Relaxed point defects in SnWO4 (Pnna)

Each is one defect in a periodic cell, named by the atoms that it adds and removes. Nearby atoms may have rearranged, and its site needn't be the most stable one. Unless it was free, the lattice is the bulk crystal's, which may come from another functional.

One interstitial Pt atom (O64PtSn16W16, charge +4), loosely relaxed in r2SCAN:
97
Lattice="11.2598 0 0 5.6299 0 -10.032 0 11.7166 0" pbc="T T T"
O 6.413 8.209 -10.01
O 12.138 8.192 -9.96
O 10.566 3.512 -9.919
O 14.777 8.118 -9.904
O 9.04 1.197 -9.577
O 14.622 1.248 -9.556
O 10.756 10.5 -9.592
O 16.376 10.461 -9.566
Pt 10.797 5.355 -9.091
Sn 13.294 6.197 -9.072
Sn 12.684 0.032 -8.964
Sn 6.961 11.634 -8.976
W 14.927 2.934 -8.825
W 10.419 8.854 -8.791
W 9.188 2.771 -8.674
W 16.007 8.79 -8.742
Sn 6.984 5.923 -8.583
O 14.578 4.786 -8.21
O 9.019 4.697 -8.132
O 10.664 7.056 -8.038
O 5.131 7.12 -7.95
O 7.641 2.461 -7.607
O 13.276 2.466 -7.613
O 10.415 2.327 -7.463
O 4.786 2.489 -7.505
O 9.237 9.329 -7.541
O 6.414 9.373 -7.525
O 12.012 9.352 -7.548
O 14.873 9.387 -7.496
O 13.582 7.13 -7.242
O 11.649 4.613 -7.103
O 6.125 4.676 -6.997
O 7.931 7.095 -6.981
Sn 4.14 5.855 -6.434
W 12.146 2.994 -6.3
Sn 9.788 5.954 -6.259
W 7.556 8.814 -6.254
W 13.176 8.798 -6.286
W 6.439 3.004 -6.208
Sn 4.213 0.03 -6.145
Sn 9.937 11.705 -6.08
O 6.172 1.239 -5.584
O 11.844 1.272 -5.53
O 7.946 10.488 -5.513
O 13.503 10.465 -5.542
O 7.725 3.5 -5.092
O 13.369 3.572 -5.105
O 11.99 8.184 -5.089
O 4.918 3.482 -4.958
O 10.536 3.492 -4.973
O 3.535 8.184 -5.046
O 9.215 8.233 -4.976
O 6.379 8.254 -5.005
O 8.975 1.23 -4.536
O 3.362 1.253 -4.52
O 5.025 10.47 -4.544
O 10.756 10.466 -4.428
Sn 7.083 0.07 -3.973
Sn 12.674 0.036 -3.921
W 9.342 2.924 -3.768
W 4.712 8.8 -3.822
W 3.655 2.921 -3.743
W 10.4 8.761 -3.73
Sn 7.017 5.889 -3.613
Sn 12.709 5.845 -3.503
O 8.937 4.627 -3.007
O 10.718 7.038 -2.955
O 5.115 7.069 -2.978
O 3.348 4.655 -2.899
O 1.968 2.44 -2.632
O 7.585 2.415 -2.614
O 4.783 2.385 -2.47
O 10.451 2.366 -2.491
O 12.117 9.171 -2.532
O 3.569 9.284 -2.538
O 6.332 9.346 -2.464
O 9.242 9.299 -2.441
O 6.054 4.669 -2.019
O 11.695 4.668 -1.969
O 7.91 7.099 -2.008
O 2.453 6.926 -1.819
Sn 9.832 5.771 -1.491
Sn 4.301 5.887 -1.528
W 0.874 2.923 -1.256
W 6.491 2.927 -1.282
W 7.569 8.825 -1.303
W 1.982 8.737 -1.205
Sn 4.245 11.676 -1.179
Sn 9.84 11.701 -1.139
O 0.552 1.227 -0.542
O 6.161 1.248 -0.54
O 2.298 10.439 -0.505
O 7.949 10.499 -0.511
O 2.121 3.455 -0.103
O 7.734 3.507 -0.126
O 10.519 3.471 -0.012
O 3.67 8.241 -0.035

One interstitial Pt atom (O64PtSn16W16, charge +2), loosely relaxed in r2SCAN:
97
Lattice="11.2598 0 0 5.6299 0 -10.032 0 11.7166 0" pbc="T T T"
O 10.601 3.515 -9.957
O 16.176 3.509 -9.978
O 6.415 8.266 -10.006
O 11.972 8.382 -9.979
O 9.011 1.343 -9.897
O 14.66 1.245 -9.557
O 16.384 10.509 -9.516
O 10.4 10.583 -9.369
Sn 7.073 11.663 -9.025
Sn 12.9 0.098 -8.944
W 9.251 3.042 -8.892
W 14.983 2.959 -8.767
W 10.365 8.71 -8.765
W 15.982 8.808 -8.776
Sn 12.671 5.825 -8.595
Sn 6.957 5.904 -8.623
Pt 10.161 0.519 -8.21
O 8.979 4.684 -8.085
O 14.565 4.637 -8.011
O 10.679 7.037 -8.003
O 5.088 7.104 -8.016
O 13.253 2.331 -7.58
O 7.643 2.396 -7.648
O 4.845 2.405 -7.485
O 9.202 9.243 -7.481
O 11.965 9.319 -7.484
O 14.797 9.343 -7.544
O 6.369 9.356 -7.466
O 10.336 2.384 -7.427
O 6.163 4.636 -7.032
O 11.74 4.569 -7.037
O 7.859 7.081 -6.988
O 13.527 7.071 -7.015
Sn 9.822 5.817 -6.411
Sn 4.201 5.885 -6.419
W 6.56 2.933 -6.315
W 12.153 2.903 -6.257
W 7.591 8.792 -6.288
W 13.165 8.78 -6.266
Sn 4.24 0.015 -6.127
Sn 9.916 11.638 -5.826
O 6.203 1.222 -5.575
O 8.064 10.559 -5.555
O 11.783 1.202 -5.472
O 13.551 10.475 -5.513
O 7.791 3.451 -5.102
O 13.384 3.45 -5.086
O 3.604 8.224 -5.068
O 4.965 3.469 -4.969
O 10.569 3.473 -4.952
O 9.244 8.224 -5.012
O 12.031 8.214 -4.983
O 6.48 8.31 -4.947
O 3.389 1.229 -4.51
O 9.024 1.194 -4.507
O 5.103 10.494 -4.548
O 10.799 10.481 -4.456
Sn 7.053 0.024 -3.967
Sn 12.765 11.684 -3.893
W 3.756 2.935 -3.768
W 4.752 8.788 -3.813
W 9.349 2.962 -3.744
W 10.382 8.717 -3.726
Sn 12.673 5.827 -3.6
Sn 7.011 5.916 -3.601
O 5.122 7.074 -3.055
O 3.343 4.634 -3.045
O 9.005 4.631 -3.007
O 10.702 7.049 -2.976
O 7.697 2.38 -2.567
O 3.572 9.297 -2.558
O 2.053 2.402 -2.529
O 4.856 2.37 -2.458
O 10.5 2.388 -2.466
O 9.172 9.298 -2.526
O 11.994 9.302 -2.499
O 6.35 9.365 -2.476
O 6.163 4.617 -2.045
O 11.766 4.642 -2.004
O 2.28 7.066 -2.026
O 7.861 7.096 -1.955
Sn 4.224 5.881 -1.468
Sn 9.825 5.845 -1.375
W 0.885 2.936 -1.29
W 6.562 2.937 -1.279
W 1.93 8.769 -1.264
W 7.543 8.83 -1.26
Sn 4.29 11.671 -1.322
Sn 9.915 0.005 -1.122
O 2.305 10.511 -0.629
O 7.959 10.53 -0.558
O 6.229 1.228 -0.534
O 0.546 1.254 -0.501
O 7.753 3.495 -0.055
O 2.085 3.562 -0.04
O 3.57 8.22 -0.01
O 9.202 8.263 -0.002

One interstitial Pt atom (O64PtSn16W16, charge +3, atomic moments summing to 0.9 μB), loosely relaxed in r2SCAN:
97
Lattice="11.2598 0 0 5.6299 0 -10.032 0 11.7166 0" pbc="T T T"
O 7.7 3.465 -10.028
O 10.414 3.518 -10.023
O 13.297 3.556 -10.02
O 14.817 8.235 -10.027
O 12.007 8.269 -10.024
O 14.591 1.24 -9.579
O 10.701 10.545 -9.553
O 8.994 1.181 -9.533
O 16.36 10.491 -9.545
Pt 10.455 5.398 -9.279
Sn 12.683 0.018 -8.97
Sn 6.951 11.657 -8.964
W 14.973 2.895 -8.81
W 15.985 8.782 -8.788
W 10.369 8.876 -8.798
W 9.179 2.774 -8.646
Sn 12.969 5.773 -8.569
Sn 7.018 5.905 -8.594
O 10.512 7.04 -8.1
O 14.644 4.665 -8.037
O 5.119 7.095 -8.02
O 8.935 4.603 -7.902
O 11.984 9.259 -7.55
O 7.664 2.339 -7.544
O 4.859 2.372 -7.545
O 10.504 2.358 -7.527
O 13.33 2.388 -7.545
O 14.826 9.328 -7.536
O 6.397 9.352 -7.531
O 9.203 9.361 -7.522
O 11.812 4.634 -7.081
O 6.159 4.619 -7.041
O 13.587 7.047 -7.034
O 7.909 7.08 -6.959
Sn 4.288 5.884 -6.39
W 12.175 2.931 -6.275
W 7.548 8.818 -6.264
W 13.178 8.776 -6.275
Sn 4.227 0.009 -6.151
W 6.459 2.956 -6.205
Sn 9.761 5.964 -6.24
Sn 9.857 11.698 -6.062
O 13.511 10.472 -5.557
O 6.159 1.214 -5.538
O 11.824 1.244 -5.514
O 7.92 10.495 -5.485
O 7.71 3.472 -5.052
O 12.007 8.205 -5.052
O 4.899 3.474 -5.028
O 10.521 3.482 -5.028
O 13.357 3.505 -5.047
O 3.56 8.243 -5.028
O 9.22 8.237 -5.019
O 6.376 8.263 -5.016
O 3.38 1.232 -4.534
O 8.964 1.229 -4.489
O 5.062 10.512 -4.535
O 10.757 10.487 -4.477
Sn 7.056 0.044 -3.917
Sn 12.652 11.681 -3.932
W 3.686 2.892 -3.76
W 9.371 2.934 -3.76
W 4.744 8.838 -3.808
W 10.378 8.774 -3.744
Sn 12.67 5.845 -3.565
Sn 7.09 5.889 -3.609
O 8.988 4.632 -3.018
O 3.366 4.659 -2.993
O 5.146 7.083 -3.037
O 10.728 7.069 -2.994
O 12.087 9.243 -2.556
O 2.088 2.404 -2.536
O 4.875 2.391 -2.53
O 7.677 2.435 -2.489
O 10.531 2.376 -2.522
O 3.591 9.318 -2.526
O 6.373 9.347 -2.517
O 9.211 9.326 -2.503
O 11.788 4.632 -1.99
O 6.096 4.67 -2.036
O 7.905 7.089 -1.995
O 2.427 6.985 -1.92
Sn 4.271 5.911 -1.659
Sn 9.859 5.835 -1.421
W 7.535 8.793 -1.262
W 0.908 2.924 -1.248
W 6.504 2.962 -1.245
W 1.958 8.772 -1.243
Sn 4.208 11.715 -1.146
Sn 9.84 11.681 -1.139
O 0.546 1.222 -0.529
O 6.128 1.293 -0.491
O 2.262 10.482 -0.542
O 7.918 10.51 -0.528
O 10.516 3.457 -0.015
O 0.764 8.236 -0.023
O 3.595 8.304 -0.03
